Relaxed crystal structures

MnF3 (C2/c), relaxed in r2SCAN+U+rVV10:
{"group": "C2/c", "cell": {"a": 8.679, "b": 4.893, "c": 5.5, "beta": 124.61}, "sites": [["Mn", "4c", 0.25, 0.25, 0], ["F", "4e", 0, 0.6109, 0.25], ["F", "8f", 0.1841, 0.0485, 0.2612]]}

MnF3 (C2/c), relaxed in HSE06+D3:
{"group": "C2/c", "cell": {"a": 8.865, "b": 5.024, "c": 5.538, "beta": 125.54}, "sites": [["Mn", "4c", 0.25, 0.25, 0], ["F", "4e", 0, 0.632, 0.25], ["F", "8f", 0.1928, 0.0378, 0.2659]]}

MnF3 (I41/a), relaxed in r2SCAN+U+rVV10:
{"group": "I4_1/a", "origin": 2, "cell": {"a": 7.255, "c": 10.546}, "sites": [["Mn", "8c", 0, 0, 0], ["F", "8e", 0, 0.25, 0.9422], ["F", "16f", 0.1944, 0.0695, 0.1354]]}

MnF3 (P212121), relaxed in r2SCAN+U+rVV10:
{"group": "P2_12_12_1", "cell": {"a": 5.353, "b": 5.718, "c": 6.244}, "sites": [["Mn", "4a", 0.1058, 0.0653, 0.4188], ["F", "4a", 0.0174, 0.2768, 0.1395], ["F", "4a", 0.1239, 0.0032, 0.7486], ["F", "4a", 0.2304, 0.6574, 0.9975]]}

MnF3 (P6/m), relaxed in r2SCAN+U+rVV10:
{"group": "P6/m", "cell": {"a": 7.496, "c": 3.821}, "sites": [["Mn", "3f", 0.5, 0, 0], ["F", "3g", 0.5, 0, 0.5], ["F", "6j", 0.4227, 0.1955, 0]]}

Mn2F5 (C2/c), relaxed in r2SCAN+U+rVV10:
{"group": "C2/c", "cell": {"a": 7.517, "b": 7.501, "c": 7.177, "beta": 118.08}, "sites": [["Mn", "4a", 0, 0, 0], ["Mn", "4b", 0, 0.5, 0], ["F", "4e", 0, 0.0795, 0.25], ["F", "8f", 0.31, 0.9726, 0.1591], ["F", "8f", 0.0253, 0.2361, 0.9501]]}
